Relaxed structures from a DFT study of an adatom of O on free-standing monolayer 2H-MoS2

They can include metastable forms and reference structures, such as a clean host or a free molecule. Learned potentials proposed many of the starting structures, and made any amorphous part.

A slab (Mo36OS72, charge +2), relaxed in r2SCAN+rVV10:
109
Lattice="19.0338 0 0 -9.5169 16.4837 0 0 0 19" pbc="T T F"
S 7.944 4.575 7.748
S 6.349 7.323 7.739
S 9.529 7.319 7.739
S 4.747 10.068 7.741
S 7.935 10.066 7.736
S 11.114 10.066 7.748
S 3.182 1.836 7.816
S 6.358 1.827 7.771
S 9.533 1.828 7.765
S 12.72 1.838 7.809
S 1.579 4.606 7.845
S 4.764 4.581 7.774
S 11.12 4.572 7.764
S 14.294 4.562 7.823
S -3.168 7.306 7.808
S -0.013 7.31 7.823
S 3.169 7.327 7.771
S 12.701 7.317 7.765
S -4.756 10.071 7.768
S -1.59 10.065 7.784
S 1.576 10.063 7.771
S -6.348 12.827 7.782
S -3.181 12.826 7.778
S -0.005 12.82 7.772
S 3.169 12.824 7.767
S 6.328 12.807 7.751
S 9.527 12.814 7.767
S -7.956 15.578 7.839
S -4.788 15.584 7.812
S -1.591 15.57 7.777
S 1.593 15.572 7.78
S 4.758 15.578 7.81
S 7.924 15.561 7.839
S 15.925 1.845 7.942
S -1.573 4.514 7.942
S 0.018 1.844 8.062
Mo 6.348 0.005 9.341
Mo 9.519 0.001 9.33
Mo 11.103 2.75 9.334
Mo 4.799 2.754 9.343
Mo 7.948 2.75 9.317
Mo 6.365 5.501 9.308
Mo 9.525 5.496 9.306
Mo 12.684 5.497 9.34
Mo 1.591 8.247 9.347
Mo 4.77 8.247 9.305
Mo 7.938 8.236 9.292
Mo 11.104 8.237 9.306
Mo 14.268 8.248 9.334
Mo -3.178 10.991 9.333
Mo -0.002 10.99 9.332
Mo 3.172 10.983 9.315
Mo 6.338 10.968 9.297
Mo 9.521 10.97 9.304
Mo 12.687 10.983 9.321
Mo -4.763 13.734 9.345
Mo -1.59 13.737 9.331
Mo 1.583 13.734 9.329
Mo 4.756 13.721 9.335
Mo 7.909 13.676 9.33
Mo 3.161 0.017 9.398
Mo 12.683 -0.002 9.36
Mo 1.723 2.826 9.443
Mo 14.262 2.757 9.413
Mo -0.003 5.532 9.428
Mo 3.206 5.524 9.354
Mo 15.835 5.511 9.407
Mo -1.593 8.25 9.364
Mo 11.101 13.717 9.356
Mo 6.308 16.453 9.41
Mo 9.498 16.359 9.453
Mo -1.592 2.776 9.632
O -0.559 1.208 10.931
S 6.387 1.839 10.892
S 9.517 1.835 10.885
S 12.647 1.828 10.925
S 4.815 4.601 10.889
S 7.948 4.588 10.867
S 11.086 4.587 10.884
S 14.223 4.608 10.948
S 6.364 7.334 10.858
S 9.515 7.327 10.859
S 12.672 7.339 10.883
S -3.201 7.372 10.926
S 0.004 7.387 10.941
S 3.211 7.366 10.892
S -4.768 10.079 10.887
S -1.591 10.096 10.9
S 1.594 10.086 10.888
S 4.764 10.067 10.865
S 7.93 10.054 10.853
S 11.098 10.058 10.868
S -6.34 12.794 10.897
S -3.171 12.82 10.893
S -0.002 12.822 10.888
S 3.165 12.804 10.882
S 6.325 12.758 10.88
S 9.509 12.765 10.886
S 7.853 15.401 10.939
S 4.715 15.53 10.931
S -4.741 15.56 10.912
S -1.582 15.567 10.891
S 1.57 15.558 10.898
S 3.285 1.841 10.958
S 15.754 1.816 11.031
S -1.662 4.719 11.037
S 1.664 4.717 10.99
S -7.911 15.515 10.956
S 0.287 2.528 11.264

A slab (Mo36OS72, charge +2), relaxed in r2SCAN+rVV10:
109
Lattice="19.0338 0 0 -9.5169 16.4837 0 0 0 19" pbc="T T F"
S 6.359 1.837 7.641
S 9.538 1.837 7.649
S 4.772 4.588 7.641
S 7.95 4.589 7.645
S 3.169 7.331 7.644
S 6.361 7.34 7.649
S -1.583 15.562 7.644
S 3.177 1.833 7.678
S 12.715 1.836 7.696
S -1.587 4.54 7.734
S 1.583 4.588 7.674
S 11.124 4.587 7.674
S 14.292 4.566 7.714
S -3.176 7.313 7.696
S -0.011 7.315 7.672
S 9.535 7.339 7.674
S 12.694 7.328 7.694
S -4.771 10.075 7.696
S -1.601 10.064 7.671
S 1.576 10.07 7.652
S 4.757 10.073 7.655
S 7.948 10.092 7.696
S 11.101 10.094 7.714
S -6.378 12.838 7.734
S -3.187 12.816 7.672
S -0.007 12.813 7.652
S 3.17 12.818 7.676
S 6.339 12.827 7.724
S -4.751 15.56 7.674
S 1.585 15.566 7.655
S 4.762 15.559 7.724
S 0.012 1.795 7.792
S 15.881 1.804 7.773
S 9.504 12.85 7.773
S -7.956 15.595 7.792
S 7.967 15.588 7.973
Mo 6.365 0.01 9.202
Mo 9.51 -0.001 9.199
Mo 4.781 2.76 9.201
Mo 7.947 2.752 9.194
Mo 11.107 2.755 9.223
Mo 0.006 5.499 9.245
Mo 3.192 5.507 9.202
Mo 6.358 5.505 9.194
Mo 9.522 5.497 9.215
Mo 12.698 5.494 9.247
Mo -4.759 8.241 9.248
Mo -1.583 8.239 9.233
Mo 1.585 8.244 9.208
Mo 4.755 8.235 9.199
Mo 7.94 8.24 9.223
Mo 11.107 8.249 9.247
Mo -3.173 10.993 9.233
Mo -0.009 10.983 9.211
Mo 3.163 10.973 9.212
Mo 6.322 10.968 9.236
Mo -4.751 13.738 9.245
Mo -1.584 13.733 9.208
Mo 1.568 13.735 9.212
Mo 3.143 16.474 9.236
Mo 3.232 0.011 9.254
Mo -1.562 2.738 9.331
Mo 14.278 2.744 9.283
Mo 1.626 2.792 9.254
Mo -3.169 5.499 9.267
Mo -6.339 10.989 9.267
Mo 9.516 10.992 9.284
Mo 4.723 13.715 9.263
Mo -7.926 13.761 9.331
Mo 7.884 13.66 9.361
Mo 6.256 16.48 9.36
Mo 0.089 0.05 9.452
S 6.369 1.844 10.751
S 9.511 1.831 10.758
S 12.658 1.828 10.798
S 3.235 1.867 10.788
S -1.571 4.61 10.829
S 1.629 4.63 10.787
S 4.782 4.593 10.751
S 7.933 4.579 10.754
S 11.094 4.579 10.781
S 14.269 4.59 10.817
S -3.165 7.339 10.801
S 0.013 7.34 10.782
S 3.179 7.33 10.757
S 6.342 7.32 10.758
S 9.513 7.317 10.781
S 12.689 7.325 10.8
S 4.731 10.039 10.771
S 7.913 10.047 10.798
S -4.743 10.073 10.801
S -1.58 10.076 10.778
S 1.577 10.066 10.764
S 11.11 10.062 10.817
S 6.255 12.715 10.844
S -6.31 12.817 10.829
S -3.153 12.824 10.782
S -0.01 12.815 10.764
S 3.124 12.792 10.781
S 4.623 15.542 10.844
S -4.692 15.579 10.787
S -1.579 15.571 10.757
S 1.543 15.56 10.771
S 15.849 1.841 10.874
S 0.106 1.967 10.869
S 9.52 12.804 10.874
S -7.76 15.591 10.869
S 7.441 15.285 11.13
O 8.777 16.056 11.359

A slab (Mo36OS72, charge +2), relaxed in r2SCAN+rVV10:
109
Lattice="19.0338 0 0 -9.5169 16.4837 0 0 0 19" pbc="T T F"
S 12.678 1.836 7.643
S 11.087 4.588 7.646
S 14.266 4.586 7.643
S -3.165 7.329 7.645
S 1.587 15.56 7.645
S 6.322 1.835 7.698
S 9.5 1.836 7.651
S 15.86 1.832 7.679
S 1.591 4.539 7.736
S -1.579 4.587 7.675
S 4.745 4.565 7.716
S 7.914 4.585 7.675
S 0.016 7.313 7.674
S 3.18 7.312 7.698
S 6.343 7.327 7.696
S 9.503 7.338 7.675
S 12.677 7.338 7.65
S -4.752 10.071 7.656
S -1.572 10.068 7.654
S 1.605 10.063 7.673
S 4.775 10.074 7.698
S 7.937 10.092 7.716
S 11.089 10.091 7.698
S -6.335 12.825 7.725
S -3.165 12.817 7.677
S 0.012 12.811 7.654
S 3.191 12.814 7.674
S 6.382 12.836 7.736
S -4.757 15.557 7.725
S -1.581 15.564 7.656
S 4.755 15.558 7.675
S -0.008 1.795 7.794
S 3.157 1.802 7.774
S 9.535 12.849 7.774
S 7.959 15.594 7.794
S -7.964 15.587 7.975
Mo 12.672 0.007 9.203
Mo 7.931 2.752 9.224
Mo 11.091 2.751 9.195
Mo 14.256 2.759 9.202
Mo -0.002 5.498 9.246
Mo 6.341 5.493 9.248
Mo 9.515 5.496 9.217
Mo 12.68 5.503 9.195
Mo 15.847 5.506 9.203
Mo -4.752 8.234 9.2
Mo -1.581 8.242 9.209
Mo 1.587 8.237 9.235
Mo 7.93 8.246 9.248
Mo 11.099 8.239 9.224
Mo -6.318 10.965 9.237
Mo -3.158 10.972 9.213
Mo 0.013 10.982 9.213
Mo 3.177 10.991 9.235
Mo -1.564 13.733 9.213
Mo 1.589 13.732 9.21
Mo 4.754 13.737 9.246
Mo -3.138 16.473 9.237
Mo 0.011 16.482 9.201
Mo 15.806 0.011 9.255
Mo 1.567 2.736 9.333
Mo 4.759 2.743 9.285
Mo 17.411 2.791 9.255
Mo 3.173 5.496 9.268
Mo 4.762 8.24 9.25
Mo 6.344 10.988 9.268
Mo 9.521 10.991 9.285
Mo -4.72 13.714 9.264
Mo 7.931 13.759 9.333
Mo -7.878 13.659 9.361
Mo -6.251 16.477 9.361
Mo 18.946 0.051 9.453
S 6.38 1.827 10.799
S 9.527 1.83 10.759
S 12.668 1.843 10.752
S 15.802 1.866 10.79
S -1.626 4.628 10.789
S 1.575 4.608 10.831
S 4.769 4.588 10.819
S 7.944 4.577 10.782
S 11.105 4.578 10.755
S 14.255 4.592 10.752
S -3.175 7.329 10.758
S -0.009 7.338 10.784
S 3.169 7.337 10.803
S 6.348 7.324 10.801
S 9.525 7.316 10.782
S 12.696 7.319 10.759
S -4.726 10.038 10.772
S 11.125 10.046 10.799
S -1.573 10.065 10.766
S 1.584 10.075 10.78
S 4.747 10.071 10.803
S 7.928 10.06 10.819
S -6.25 12.713 10.845
S -3.12 12.791 10.782
S 0.014 12.814 10.766
S 3.158 12.822 10.784
S 6.314 12.816 10.831
S -4.618 15.54 10.845
S -1.539 15.558 10.772
S 1.583 15.569 10.758
S 4.696 15.578 10.789
S 3.189 1.838 10.875
S -0.102 1.966 10.871
S 9.52 12.803 10.875
S 7.763 15.589 10.871
S -7.436 15.283 11.132
O -8.773 16.054 11.357

A slab (Mo36OS72, charge +2, net moment 2 μB), relaxed in r2SCAN+rVV10:
109
Lattice="19.0338 0 0 -9.5169 16.4837 0 0 0 19" pbc="T T F"
S 6.32 1.836 7.719
S 9.5 1.838 7.674
S 12.676 1.835 7.664
S 15.854 1.835 7.69
S -1.581 4.582 7.692
S 4.748 4.561 7.738
S 7.913 4.583 7.699
S 11.084 4.589 7.67
S 14.265 4.587 7.664
S -3.169 7.329 7.668
S 0.015 7.312 7.696
S 3.182 7.307 7.721
S 6.344 7.326 7.722
S 9.504 7.338 7.699
S 12.674 7.336 7.673
S -4.755 10.071 7.677
S -1.574 10.065 7.675
S 1.604 10.062 7.696
S 4.779 10.073 7.721
S 7.94 10.091 7.738
S 11.086 10.091 7.719
S -6.348 12.825 7.741
S -3.168 12.817 7.692
S 0.012 12.813 7.675
S 3.191 12.813 7.696
S -4.764 15.568 7.741
S -1.583 15.565 7.677
S 1.585 15.563 7.668
S 4.757 15.561 7.692
S -0.009 1.798 7.79
S 3.158 1.794 7.791
S 1.59 4.538 7.753
S 6.381 12.837 7.752
S 9.542 12.851 7.791
S 7.954 15.591 7.79
S -7.971 15.591 7.928
Mo 9.521 0.001 9.225
Mo 12.674 0.005 9.225
Mo 7.929 2.748 9.25
Mo 11.093 2.753 9.22
Mo 14.252 2.76 9.223
Mo 9.51 5.498 9.243
Mo 12.678 5.499 9.22
Mo 15.849 5.503 9.225
Mo -1.583 8.236 9.232
Mo 11.101 8.242 9.25
Mo 14.276 8.236 9.225
Mo -3.157 10.974 9.234
Mo 0.007 10.984 9.234
Mo -1.566 13.729 9.234
Mo 1.592 13.735 9.232
Mo 15.815 0.018 9.269
Mo 1.575 2.728 9.342
Mo 4.753 2.74 9.306
Mo 17.409 2.777 9.269
Mo -0.006 5.497 9.266
Mo 3.172 5.486 9.291
Mo 6.345 5.49 9.275
Mo 1.591 8.236 9.257
Mo 4.76 8.24 9.275
Mo 7.934 8.243 9.275
Mo -6.322 10.963 9.26
Mo 3.179 10.987 9.257
Mo 6.352 10.993 9.291
Mo 9.52 10.997 9.306
Mo -4.732 13.72 9.276
Mo 4.753 13.74 9.266
Mo 7.941 13.754 9.342
Mo -3.139 16.476 9.261
Mo 18.943 0.051 9.44
Mo -7.866 13.711 9.365
Mo -6.29 16.44 9.365
S 6.374 1.825 10.826
S 9.526 1.83 10.785
S 12.669 1.841 10.776
S 15.802 1.865 10.809
S -1.624 4.616 10.806
S 1.573 4.596 10.849
S 4.767 4.581 10.845
S 7.943 4.574 10.811
S 11.103 4.578 10.781
S 14.256 4.59 10.776
S -3.178 7.327 10.782
S -0.008 7.334 10.806
S 3.168 7.331 10.828
S 6.348 7.323 10.827
S 9.527 7.317 10.811
S 12.694 7.317 10.785
S -4.727 10.041 10.796
S -1.575 10.064 10.788
S 1.583 10.075 10.802
S 4.752 10.073 10.828
S 7.932 10.064 10.845
S 11.123 10.05 10.826
S -3.129 12.795 10.802
S 0.013 12.815 10.788
S 3.16 12.823 10.806
S 6.323 12.822 10.849
S -1.543 15.556 10.796
S 1.582 15.571 10.782
S 4.706 15.581 10.806
S 3.179 1.818 10.89
S -0.096 1.953 10.883
S -6.25 12.72 10.859
S 9.532 12.821 10.89
S -4.624 15.535 10.859
S 7.776 15.59 10.882
S -7.395 15.26 11.23
O -8.745 16.033 11.336

A slab (Mo36OS72, charge +2), relaxed in r2SCAN+rVV10:
109
Lattice="19.0338 0 0 -9.5169 16.4837 0 0 0 19" pbc="T T F"
S 3.175 1.832 7.29
S 6.346 1.831 7.297
S 9.516 1.83 7.298
S 12.686 1.832 7.29
S 0.006 1.857 7.264
S 15.857 1.858 7.265
S -1.587 4.588 7.292
S 1.589 4.586 7.292
S 4.759 4.579 7.297
S 7.93 4.578 7.299
S 11.102 4.58 7.298
S 14.273 4.585 7.293
S -3.173 7.329 7.301
S 0 7.328 7.301
S 3.171 7.326 7.3
S 6.344 7.325 7.298
S 9.518 7.324 7.298
S 12.69 7.326 7.3
S -4.755 10.071 7.301
S -1.587 10.072 7.304
S 1.583 10.072 7.301
S 4.754 10.066 7.293
S 7.93 10.069 7.291
S 11.108 10.067 7.293
S -6.337 12.815 7.292
S -3.17 12.819 7.3
S -0.002 12.818 7.301
S 3.163 12.815 7.292
S 6.324 12.803 7.265
S 9.538 12.803 7.265
S -7.905 15.559 7.263
S -4.75 15.565 7.292
S -1.587 15.566 7.3
S 1.578 15.566 7.293
S 4.734 15.558 7.265
S 7.931 15.567 7.282
Mo 0.031 0.018 8.8
Mo 6.345 0.001 8.85
Mo 15.831 0.019 8.802
Mo -1.584 2.744 8.83
Mo 4.757 2.746 8.847
Mo 11.103 2.748 8.847
Mo 14.276 2.749 8.838
Mo 1.584 2.751 8.837
Mo -3.173 5.496 8.848
Mo -0.001 5.494 8.848
Mo 7.932 8.24 8.848
Mo -6.343 10.986 8.848
Mo 3.173 10.986 8.848
Mo 6.341 10.991 8.838
Mo 9.519 10.989 8.838
Mo -7.931 13.739 8.83
Mo -4.759 13.736 8.848
Mo 1.585 13.738 8.848
Mo 4.757 13.736 8.83
Mo 7.932 13.699 8.802
Mo -6.342 16.478 8.837
Mo 3.172 16.478 8.838
Mo 9.515 -0.001 8.85
Mo 7.932 2.745 8.85
Mo 3.173 5.493 8.85
Mo 6.345 5.496 8.85
Mo 9.515 5.493 8.851
Mo 12.691 5.493 8.851
Mo -1.585 8.24 8.854
Mo 1.586 8.243 8.854
Mo 4.757 8.24 8.85
Mo 11.103 8.243 8.851
Mo 14.274 8.241 8.854
Mo -3.172 10.99 8.854
Mo -0.002 10.988 8.854
Mo -1.585 13.734 8.853
S 7.933 15.57 10.269
S -0.002 1.82 10.383
S 3.167 1.828 10.391
S 6.342 1.832 10.401
S 9.519 1.831 10.401
S 12.694 1.827 10.392
S 15.865 1.822 10.383
S -1.586 4.568 10.394
S 1.585 4.574 10.399
S 4.758 4.576 10.401
S 7.93 4.578 10.403
S 11.103 4.577 10.401
S 14.277 4.573 10.399
S -3.172 7.323 10.405
S 0.001 7.322 10.405
S 3.173 7.324 10.403
S 6.345 7.327 10.401
S 9.516 7.327 10.402
S 12.688 7.324 10.404
S -4.761 10.074 10.405
S -1.587 10.072 10.407
S 1.588 10.074 10.405
S 4.762 10.076 10.399
S 7.93 10.078 10.392
S 11.1 10.077 10.399
S -6.353 12.825 10.394
S -3.175 12.822 10.405
S 0.003 12.821 10.405
S 3.18 12.825 10.394
S 6.352 12.828 10.383
S 9.511 12.828 10.383
S -7.941 15.571 10.383
S -4.763 15.568 10.399
S -1.587 15.568 10.403
S 1.59 15.569 10.399
S 4.769 15.57 10.383
O 7.933 15.57 11.737

A slab (Mo36OS72), relaxed in r2SCAN+rVV10:
109
Lattice="19.0338 0 0 -9.5169 16.4837 0 0 0 19" pbc="T T F"
S 3.175 1.832 7.278
S 6.346 1.831 7.282
S 9.516 1.831 7.282
S 12.687 1.832 7.278
S 0.004 1.855 7.258
S 15.858 1.855 7.258
S -1.586 4.587 7.28
S 1.588 4.585 7.28
S 4.759 4.579 7.282
S 7.931 4.579 7.283
S 11.103 4.579 7.282
S 14.274 4.585 7.28
S -3.172 7.328 7.285
S 0 7.328 7.284
S 3.172 7.326 7.284
S 6.344 7.325 7.282
S 9.518 7.325 7.282
S 12.691 7.326 7.284
S -4.756 10.072 7.284
S -1.586 10.073 7.286
S 1.584 10.072 7.284
S 4.754 10.068 7.28
S 7.931 10.071 7.278
S 11.108 10.068 7.28
S -6.337 12.816 7.279
S -3.17 12.819 7.284
S -0.002 12.819 7.284
S 3.165 12.816 7.279
S 6.326 12.806 7.258
S 9.536 12.806 7.258
S -7.908 15.559 7.258
S -4.751 15.566 7.28
S -1.586 15.567 7.284
S 1.58 15.566 7.28
S 4.737 15.559 7.258
S 7.931 15.568 7.274
Mo 0.03 0.016 8.803
Mo 6.346 0 8.838
Mo 9.516 0 8.838
Mo 15.833 0.017 8.803
Mo -1.586 2.748 8.826
Mo 4.759 2.747 8.836
Mo 7.931 2.747 8.839
Mo 11.103 2.747 8.837
Mo 1.584 2.751 8.83
Mo 14.278 2.751 8.83
Mo -3.173 5.496 8.838
Mo 0.001 5.496 8.838
Mo 3.173 5.495 8.839
Mo 6.345 5.494 8.839
Mo 9.517 5.494 8.839
Mo 12.689 5.495 8.839
Mo -4.758 8.242 8.841
Mo -1.586 8.242 8.842
Mo 1.586 8.242 8.841
Mo 4.759 8.241 8.839
Mo 7.931 8.241 8.836
Mo 11.104 8.241 8.839
Mo -6.343 10.987 8.838
Mo -3.172 10.989 8.842
Mo 0 10.989 8.841
Mo 3.171 10.987 8.838
Mo 6.34 10.989 8.83
Mo 9.522 10.989 8.83
Mo -7.929 13.736 8.825
Mo -4.756 13.736 8.837
Mo -1.586 13.736 8.841
Mo 1.584 13.736 8.837
Mo 4.758 13.735 8.825
Mo 7.931 13.702 8.803
Mo -6.342 16.479 8.83
Mo 3.171 16.479 8.83
S 7.932 15.568 10.27
S 0 1.826 10.381
S 3.17 1.829 10.387
S 6.344 1.832 10.394
S 9.518 1.832 10.394
S 12.692 1.829 10.387
S 15.863 1.826 10.381
S -1.586 4.574 10.389
S 1.586 4.577 10.393
S 4.759 4.577 10.394
S 7.931 4.578 10.395
S 11.103 4.577 10.394
S 14.276 4.577 10.393
S -3.172 7.325 10.397
S 0.001 7.325 10.397
S 3.173 7.325 10.396
S 6.346 7.326 10.394
S 9.516 7.326 10.394
S 12.689 7.325 10.396
S -4.759 10.074 10.397
S -1.586 10.073 10.398
S 1.587 10.073 10.397
S 4.76 10.074 10.392
S 7.931 10.076 10.387
S 11.102 10.074 10.392
S -6.348 12.823 10.389
S -3.173 12.821 10.397
S 0.001 12.821 10.397
S 3.177 12.823 10.389
S 6.349 12.824 10.381
S 9.514 12.824 10.381
S -7.935 15.569 10.381
S -4.759 15.568 10.392
S -1.586 15.568 10.395
S 1.588 15.568 10.392
S 4.764 15.569 10.381
O 7.932 15.567 11.742

A slab (Mo36OS72), relaxed in r2SCAN+rVV10:
109
Lattice="19.0338 0 0 -9.5169 16.4837 0 0 0 19" pbc="T T F"
S 12.678 1.835 7.647
S 14.266 4.587 7.647
S -3.167 7.33 7.649
S 1.586 15.561 7.649
S 6.318 1.837 7.702
S 9.499 1.838 7.654
S 15.859 1.833 7.682
S 1.59 4.536 7.74
S -1.579 4.584 7.678
S 4.745 4.565 7.719
S 7.911 4.585 7.679
S 11.085 4.589 7.651
S 0.017 7.312 7.678
S 3.18 7.309 7.701
S 6.341 7.328 7.7
S 9.502 7.34 7.679
S 12.675 7.338 7.654
S -4.753 10.073 7.659
S -1.572 10.067 7.657
S 1.605 10.063 7.676
S 4.777 10.075 7.702
S 7.936 10.093 7.719
S 11.085 10.093 7.702
S -6.338 12.826 7.723
S -3.17 12.819 7.679
S 0.012 12.811 7.657
S 3.193 12.813 7.678
S 6.384 12.838 7.74
S -4.76 15.559 7.722
S -1.583 15.563 7.659
S 4.757 15.559 7.679
S -0.006 1.795 7.794
S 3.154 1.8 7.779
S 9.536 12.853 7.779
S 7.959 15.592 7.794
S -7.97 15.59 7.978
Mo 9.523 -0.001 9.207
Mo 12.672 0.004 9.21
Mo 7.929 2.75 9.231
Mo 11.092 2.753 9.203
Mo 14.253 2.76 9.21
Mo 9.51 5.499 9.224
Mo 12.679 5.501 9.203
Mo 15.849 5.507 9.21
Mo -4.755 8.237 9.207
Mo -1.581 8.239 9.216
Mo 1.591 8.238 9.241
Mo 11.1 8.242 9.231
Mo -6.32 10.964 9.243
Mo -3.155 10.975 9.218
Mo 0.011 10.983 9.218
Mo 3.177 10.987 9.241
Mo -1.566 13.729 9.218
Mo 1.591 13.733 9.216
Mo -3.139 16.475 9.243
Mo 15.809 0.012 9.263
Mo 1.573 2.738 9.341
Mo 4.753 2.747 9.292
Mo 17.411 2.787 9.262
Mo -0.005 5.499 9.253
Mo 3.172 5.492 9.276
Mo 6.341 5.495 9.256
Mo 4.759 8.241 9.257
Mo 7.929 8.245 9.256
Mo 6.347 10.991 9.276
Mo 9.515 10.994 9.292
Mo -4.727 13.718 9.269
Mo 4.752 13.738 9.253
Mo 7.933 13.753 9.342
Mo -7.87 13.66 9.368
Mo -6.249 16.469 9.367
Mo 18.931 0.058 9.462
S 6.375 1.828 10.808
S 9.525 1.83 10.768
S 12.668 1.841 10.761
S 15.802 1.866 10.799
S -1.625 4.627 10.798
S 1.575 4.609 10.844
S 4.767 4.589 10.832
S 7.941 4.577 10.792
S 11.102 4.579 10.764
S 14.256 4.592 10.761
S -3.176 7.33 10.766
S -0.007 7.338 10.793
S 3.169 7.336 10.814
S 6.346 7.325 10.811
S 9.523 7.318 10.792
S 12.694 7.32 10.768
S -4.727 10.041 10.779
S 11.121 10.049 10.808
S -1.573 10.064 10.774
S 1.584 10.074 10.789
S 4.748 10.072 10.814
S 7.927 10.061 10.832
S -3.124 12.793 10.79
S 0.014 12.814 10.774
S 3.158 12.821 10.793
S 6.313 12.815 10.844
S -1.543 15.557 10.779
S 1.58 15.569 10.766
S 4.698 15.577 10.798
S 3.188 1.835 10.89
S -0.101 1.969 10.882
S -6.252 12.713 10.854
S 9.522 12.806 10.89
S -4.62 15.541 10.854
S 7.761 15.586 10.883
S -7.423 15.275 11.148
O -8.765 16.048 11.353

A slab (Mo36OS72, charge +1, net moment 1 μB), relaxed in r2SCAN+rVV10:
109
Lattice="19.0338 0 0 -9.5169 16.4837 0 0 0 19" pbc="T T F"
S 6.321 1.839 7.71
S 9.501 1.84 7.666
S 12.675 1.836 7.656
S 15.852 1.837 7.682
S 1.589 4.54 7.743
S -1.581 4.584 7.684
S 4.748 4.564 7.727
S 7.913 4.584 7.69
S 11.083 4.59 7.662
S 14.264 4.588 7.657
S -3.169 7.33 7.66
S 0.015 7.315 7.685
S 3.181 7.309 7.709
S 6.342 7.327 7.71
S 9.503 7.338 7.69
S 12.674 7.336 7.666
S -4.755 10.071 7.669
S -1.574 10.066 7.666
S 1.603 10.063 7.685
S 4.777 10.074 7.709
S 7.938 10.09 7.727
S 11.085 10.09 7.71
S -6.349 12.825 7.731
S -3.169 12.818 7.685
S 0.012 12.814 7.666
S 3.189 12.813 7.685
S 6.379 12.837 7.742
S -4.765 15.569 7.731
S -1.583 15.566 7.669
S 1.584 15.564 7.66
S 4.756 15.561 7.683
S -0.009 1.799 7.783
S 3.157 1.796 7.781
S 9.54 12.851 7.781
S 7.954 15.593 7.782
S -7.973 15.592 7.917
Mo 9.521 0.002 9.219
Mo 12.674 0.006 9.22
Mo 7.929 2.75 9.243
Mo 11.092 2.754 9.215
Mo 14.252 2.761 9.218
Mo 9.509 5.499 9.236
Mo 12.678 5.5 9.215
Mo 15.849 5.505 9.22
Mo -1.582 8.238 9.226
Mo 1.59 8.237 9.249
Mo 11.1 8.242 9.243
Mo 14.276 8.237 9.219
Mo -3.157 10.974 9.228
Mo 0.008 10.985 9.227
Mo 3.178 10.988 9.249
Mo -1.566 13.73 9.228
Mo 1.591 13.735 9.225
Mo 15.815 0.018 9.262
Mo 1.576 2.73 9.335
Mo 4.753 2.744 9.298
Mo 17.409 2.778 9.263
Mo -0.005 5.5 9.258
Mo 3.172 5.489 9.282
Mo 6.344 5.492 9.267
Mo 4.759 8.241 9.265
Mo 7.933 8.244 9.267
Mo -6.322 10.964 9.253
Mo 6.349 10.992 9.282
Mo 9.517 10.996 9.298
Mo -4.734 13.722 9.269
Mo 4.751 13.738 9.258
Mo 7.941 13.754 9.334
Mo -3.14 16.477 9.253
Mo 18.946 0.05 9.433
Mo -7.869 13.711 9.356
Mo -6.291 16.444 9.357
S 6.372 1.827 10.82
S 9.525 1.832 10.781
S 12.669 1.841 10.772
S 15.803 1.865 10.805
S -1.623 4.618 10.801
S 1.574 4.6 10.844
S 4.766 4.586 10.84
S 7.941 4.576 10.806
S 11.102 4.58 10.778
S 14.256 4.591 10.773
S -3.177 7.328 10.778
S -0.007 7.336 10.802
S 3.168 7.333 10.823
S 6.346 7.325 10.822
S 9.525 7.318 10.806
S 12.693 7.319 10.781
S -4.727 10.042 10.791
S -1.574 10.064 10.784
S 1.583 10.075 10.797
S 4.75 10.073 10.822
S 7.929 10.063 10.839
S 11.121 10.051 10.82
S -3.129 12.796 10.796
S 0.014 12.815 10.784
S 3.16 12.822 10.801
S 6.32 12.821 10.843
S -1.544 15.557 10.79
S 1.582 15.571 10.777
S 4.706 15.58 10.801
S 3.18 1.821 10.883
S -0.094 1.955 10.875
S -6.253 12.721 10.851
S 9.53 12.82 10.883
S -4.627 15.538 10.851
S 7.776 15.587 10.874
S -7.403 15.263 11.214
O -8.749 16.037 11.344
